Relaxed structures: Pm-3n Nb3Pt(110) on Fm-3m CdF2(110)

1 cell of Nb3Pt(110) on 2 of CdF2(110), with [001] along [001]; the film is strained by +4.2% and +4.2% in the plane and −4.2% along its normal. The learned potential PET-MAD placed the film on the substrate, for up to three pairs of terminations. DFT then relaxed up to 6 Å on each side of the interface, with the rest of the substrate held and the rest of the film rigid, and the same atoms of each slab alone.

The interface (20 Cd, 40 F, 24 Nb and 8 Pt atoms), relaxed in r2SCAN+rVV10:
92
Lattice="0 5.3784 0 -7.6063 0 0 0 0 44.8" pbc="T T F"
F -7.603 1.417 6.584
F -3.8 1.417 6.584
F -3.805 3.964 6.578
F -0.002 3.964 6.578
Cd -5.704 2.69 6.775
Cd -1.9 2.69 6.775
Cd -3.804 5.378 8.425
Cd -0.001 5.378 8.425
F -5.705 1.318 8.557
F -1.901 1.318 8.557
F -5.707 4.059 8.56
F -1.903 4.059 8.56
F -3.804 1.342 10.405
F -0.001 1.342 10.405
Cd -5.706 2.689 10.441
Cd -1.903 2.689 10.441
F -3.805 4.034 10.405
F -0.002 4.034 10.405
Cd -3.803 0 12.306
Cd 0 0 12.306
F -5.705 1.345 12.306
F -1.902 1.345 12.306
F -5.705 4.034 12.306
F -1.902 4.034 12.306
F -3.803 1.345 14.208
F 0 1.345 14.208
Cd -5.705 2.689 14.208
Cd -1.902 2.689 14.208
F -3.803 4.034 14.208
F 0 4.034 14.208
Cd -3.803 0 16.11
Cd 0 0 16.11
F -5.705 1.345 16.11
F -1.902 1.345 16.11
F -5.705 4.034 16.11
F -1.902 4.034 16.11
F -3.803 1.345 18.011
F 0 1.345 18.011
Cd -5.705 2.689 18.011
Cd -1.902 2.689 18.011
F -3.803 4.034 18.011
F 0 4.034 18.011
Cd -0.006 0.001 19.869
F -1.911 1.336 19.905
F -1.912 4.042 19.908
Cd -3.795 5.377 19.902
F -5.691 1.339 19.963
F -5.691 4.037 19.969
Cd -1.899 2.689 21.749
F -0.061 1.349 21.829
Cd -5.669 2.686 21.788
F -0.064 4.015 21.828
F -3.729 1.374 21.904
F -3.727 4.029 21.927
Cd -7.25 5.352 23.556
Cd -3.959 0.043 23.769
F -6.506 2.683 23.962
F -4.156 2.792 24.528
F -1.92 1.443 24.603
F -1.914 4.151 24.614
Nb -5.806 1.276 25.611
Nb -5.732 3.981 25.609
Nb -2.717 2.782 26.121
Nb -1.121 0.126 26.198
Pt -3.867 0.068 27.077
Pt -0.012 2.82 27.197
Nb -6.76 0.116 27.983
Nb -4.655 2.765 27.994
Nb -1.938 1.413 28.826
Nb -1.945 4.109 28.841
Nb -4.778 0.058 29.744
Nb -6.639 2.745 29.776
Pt -0.013 0.067 30.632
Pt -3.818 2.755 30.635
Nb -2.867 0.067 31.504
Nb -0.958 2.758 31.503
Nb -5.722 1.417 32.381
Nb -5.718 4.106 32.381
Nb -0.959 0.069 33.258
Nb -2.87 2.76 33.253
Pt -3.844 0.059 34.151
Pt -7.59 2.749 34.154
Nb -6.577 0.054 34.994
Nb -4.855 2.744 34.993
Nb -1.893 1.404 35.779
Nb -1.945 4.093 35.783
Nb -4.71 0.047 36.893
Nb -6.733 2.742 36.879
Pt -7.446 0.038 37.427
Pt -3.986 2.714 37.427
Nb -1.59 2.497 38.289
Nb -2.231 5.194 38.288

The strained slab of Pm-3n Nb3Pt(110) alone (24 Nb and 8 Pt atoms), relaxed in r2SCAN+rVV10:
32
Lattice="0 5.3784 0 -7.6063 0 0 0 0 25.6" pbc="T T F"
Nb -5.659 1.452 6.5
Nb -5.773 4.139 6.5
Nb -1.02 0.195 7.132
Nb -2.807 2.882 7.13
Pt -3.71 0.07 7.784
Pt -0.117 2.762 7.784
Nb -6.698 0.068 8.742
Nb -4.732 2.754 8.744
Nb -1.922 1.38 9.671
Nb -1.904 4.069 9.671
Nb -4.756 0.071 10.519
Nb -6.674 2.762 10.519
Pt -0.011 0.071 11.422
Pt -3.816 2.76 11.425
Nb -2.865 0.072 12.295
Nb -0.956 2.763 12.294
Nb -5.72 1.421 13.171
Nb -5.716 4.111 13.172
Nb -0.957 0.073 14.048
Nb -2.868 2.765 14.043
Pt -3.842 0.064 14.941
Pt -7.588 2.754 14.945
Nb -6.575 0.058 15.785
Nb -4.853 2.749 15.784
Nb -1.891 1.408 16.57
Nb -1.943 4.098 16.573
Nb -4.708 0.052 17.683
Nb -6.731 2.747 17.67
Pt -7.443 0.042 18.218
Pt -3.984 2.719 18.218
Nb -1.588 2.501 19.079
Nb -2.229 5.198 19.079

The interface (20 Cd, 40 F, 24 Nb and 8 Pt atoms), relaxed in r2SCAN+rVV10:
92
Lattice="0 5.3784 0 -7.6063 0 0 0 0 44.8" pbc="T T F"
F -7.603 1.417 6.584
F -3.8 1.417 6.584
F -3.805 3.964 6.578
F -0.002 3.964 6.578
Cd -5.704 2.69 6.775
Cd -1.9 2.69 6.775
Cd -3.804 5.378 8.425
Cd -0.001 5.378 8.425
F -5.705 1.318 8.557
F -1.901 1.318 8.557
F -5.707 4.059 8.561
F -1.903 4.059 8.561
F -3.804 1.342 10.406
F -0.001 1.342 10.406
Cd -5.706 2.689 10.441
Cd -1.903 2.689 10.441
F -3.805 4.034 10.405
F -0.002 4.034 10.405
Cd -3.803 0 12.307
Cd 0 0 12.307
F -5.705 1.345 12.307
F -1.902 1.345 12.307
F -5.705 4.034 12.307
F -1.902 4.034 12.307
F -3.803 1.345 14.208
F 0 1.345 14.208
Cd -5.705 2.689 14.208
Cd -1.902 2.689 14.208
F -3.803 4.034 14.208
F 0 4.034 14.208
Cd -3.803 0 16.11
Cd 0 0 16.11
F -5.705 1.345 16.11
F -1.902 1.345 16.11
F -5.705 4.034 16.11
F -1.902 4.034 16.11
F -3.803 1.345 18.012
F 0 1.345 18.012
Cd -5.705 2.689 18.012
Cd -1.902 2.689 18.012
F -3.803 4.034 18.012
F 0 4.034 18.012
F -5.789 1.355 19.813
Cd -3.776 0.029 19.898
F -1.819 1.276 19.883
Cd -7.57 5.355 19.922
F -1.97 3.969 19.98
F -5.578 4.055 19.993
F -3.945 1.465 21.517
F -7.461 1.444 21.84
Cd -1.883 2.523 21.787
Cd -5.629 2.808 21.839
F -7.574 4.148 21.835
F -3.555 3.858 22.402
F -2.229 0.752 23.193
Cd -0.193 0.302 23.744
F -5.766 4.343 23.937
F -5.712 1.739 23.983
F -0.671 2.979 24.015
Cd -2.728 4.263 24.507
Nb -5.173 0.34 25.536
Nb -6.708 3.063 25.479
Pt -0.229 0.311 26.468
Pt -4.024 2.972 26.55
Nb -3.081 0.347 27.141
Nb -1.141 3.013 27.139
Nb -5.95 1.666 28.067
Nb -5.916 4.364 28.091
Nb -1.247 0.321 28.994
Nb -2.966 3.029 29
Pt -4.031 0.334 29.799
Pt -0.199 3.005 29.807
Nb -6.872 0.318 30.717
Nb -4.963 3.01 30.716
Nb -2.121 1.668 31.593
Nb -2.117 4.357 31.593
Nb -4.964 0.32 32.47
Nb -6.875 3.011 32.465
Pt -0.214 0.318 33.338
Pt -4.02 3.006 33.341
Nb -3.11 0.316 34.252
Nb -1.119 3.006 34.25
Nb -5.923 4.351 35.048
Nb -5.919 1.664 35.05
Nb -1.142 0.316 35.95
Nb -3.088 3.001 35.945
Pt -4.125 0.311 36.943
Pt -0.102 3.003 36.948
Nb -6.813 0.331 37.56
Nb -5.023 3.016 37.556
Nb -2.125 1.676 38.245
Nb -2.107 4.365 38.24

The strained slab of Pm-3n Nb3Pt(110) alone (24 Nb and 8 Pt atoms), relaxed in r2SCAN+rVV10:
32
Lattice="0 5.3784 0 -7.6063 0 0 0 0 25.6" pbc="T T F"
Nb -5.076 0.068 6.547
Nb -6.703 2.754 6.546
Pt -0.193 0.335 7.31
Pt -3.98 3.025 7.31
Nb -3.039 0.417 7.953
Nb -1.133 3.107 7.951
Nb -5.884 4.412 8.949
Nb -5.895 1.723 8.95
Nb -1.218 0.367 9.807
Nb -2.952 3.055 9.806
Pt -3.994 0.36 10.659
Pt -0.178 3.05 10.66
Nb -6.842 0.377 11.553
Nb -4.933 3.068 11.552
Nb -2.091 1.726 12.429
Nb -2.087 4.415 12.43
Nb -4.934 0.378 13.306
Nb -6.845 3.07 13.301
Pt -0.184 0.376 14.174
Pt -3.99 3.064 14.177
Nb -3.08 0.374 15.088
Nb -1.089 3.064 15.087
Nb -5.889 1.722 15.887
Nb -5.893 4.41 15.884
Nb -1.111 0.374 16.786
Nb -3.058 3.059 16.781
Pt -4.095 0.369 17.779
Pt -0.072 3.061 17.784
Nb -6.782 0.389 18.396
Nb -4.992 3.074 18.392
Nb -2.095 1.734 19.081
Nb -2.077 4.423 19.076

The interface (20 Cd, 40 F, 24 Nb and 8 Pt atoms), relaxed in r2SCAN+rVV10:
92
Lattice="0 5.3784 0 -7.6063 0 0 0 0 44.8" pbc="T T F"
F -7.603 1.417 6.53
F -3.8 1.417 6.53
F -3.805 3.964 6.523
F -0.002 3.964 6.523
Cd -5.704 2.69 6.72
Cd -1.9 2.69 6.72
Cd -3.804 5.378 8.37
Cd -0.001 5.378 8.37
F -5.705 1.318 8.502
F -1.901 1.318 8.502
F -5.707 4.059 8.506
F -1.903 4.059 8.506
F -3.804 1.342 10.351
F -0.001 1.342 10.351
Cd -5.706 2.689 10.386
Cd -1.903 2.689 10.386
F -3.805 4.034 10.351
F -0.002 4.034 10.351
Cd -3.803 0 12.252
Cd 0 0 12.252
F -5.705 1.345 12.252
F -1.902 1.345 12.252
F -5.705 4.034 12.252
F -1.902 4.034 12.252
F -3.803 1.345 14.153
F 0 1.345 14.153
Cd -5.705 2.689 14.153
Cd -1.902 2.689 14.153
F -3.803 4.034 14.153
F 0 4.034 14.153
Cd -3.803 0 16.055
Cd 0 0 16.055
F -5.705 1.345 16.055
F -1.902 1.345 16.055
F -5.705 4.034 16.055
F -1.902 4.034 16.055
F -3.803 1.345 17.957
F 0 1.345 17.957
Cd -5.705 2.689 17.957
Cd -1.902 2.689 17.957
F -3.803 4.034 17.957
F 0 4.034 17.957
F -1.914 4.04 19.741
Cd -0.024 0.032 19.826
F -5.694 4.088 19.837
Cd -3.814 0.02 19.909
F -5.644 1.383 19.872
F -1.992 1.362 19.923
F -7.557 1.45 21.625
Cd -1.969 2.748 21.734
Cd -5.856 2.862 21.72
F -0.21 4.11 21.72
F -3.156 4.59 21.933
F -4.017 1.852 22.162
F -5.554 4.954 22.44
F -1.803 1.263 23.382
Cd -7.461 0.132 23.486
Cd -3.898 0.132 23.867
F -6.563 2.455 24.123
F -1.526 3.936 24.145
Pt -2.172 1.639 25.619
Pt -5.975 4.477 25.57
Nb -6.608 1.7 26.06
Nb -1.383 4.335 26.138
Nb -4.038 0.26 27.022
Nb -4.03 2.947 27.069
Nb -1.044 1.667 27.894
Nb -7.01 4.315 27.929
Pt -5.939 1.614 28.784
Pt -2.142 4.328 28.787
Nb -3.085 1.615 29.627
Nb -4.99 4.314 29.606
Nb -0.24 0.279 30.547
Nb -0.236 2.968 30.547
Nb -4.993 1.622 31.419
Nb -3.083 4.309 31.424
Pt -2.139 1.617 32.294
Pt -5.94 4.307 32.291
Nb -6.885 1.62 33.163
Nb -1.188 4.308 33.164
Nb -4.041 0.275 34.042
Nb -4.04 2.965 34.042
Nb -1.19 1.619 34.969
Nb -6.89 4.313 34.979
Pt -5.888 1.624 35.682
Pt -2.191 4.303 35.678
Nb -3.108 1.617 36.842
Nb -4.957 4.316 36.842
Nb -0.243 0.278 37.425
Nb -0.237 2.969 37.422
Nb -5.196 1.634 38.212
Nb -2.878 4.307 38.221

The strained slab of Pm-3n Nb3Pt(110) alone (24 Nb and 8 Pt atoms), relaxed in r2SCAN+rVV10:
32
Lattice="0 5.3784 0 -7.6063 0 0 0 0 25.6" pbc="T T F"
Pt -1.911 1.59 6.481
Pt -6.027 4.276 6.48
Nb -6.661 1.59 6.988
Nb -1.282 4.28 6.99
Nb -3.971 0.248 7.883
Nb -3.97 2.937 7.883
Nb -0.977 1.594 8.803
Nb -6.963 4.282 8.803
Pt -5.852 1.591 9.645
Pt -2.09 4.284 9.646
Nb -3.031 1.595 10.484
Nb -4.909 4.283 10.485
Nb -0.171 0.251 11.415
Nb -0.167 2.94 11.415
Nb -4.925 1.594 12.287
Nb -3.014 4.281 12.292
Pt -2.07 1.589 13.162
Pt -5.871 4.279 13.159
Nb -6.816 1.592 14.031
Nb -1.119 4.279 14.032
Nb -3.973 0.246 14.91
Nb -3.972 2.937 14.911
Nb -1.122 1.591 15.837
Nb -6.822 4.285 15.847
Pt -2.122 4.275 16.546
Pt -5.82 1.595 16.55
Nb -3.04 1.588 17.71
Nb -4.888 4.288 17.71
Nb -0.174 0.25 18.293
Nb -0.169 2.941 18.29
Nb -5.127 1.606 19.08
Nb -2.81 4.279 19.089
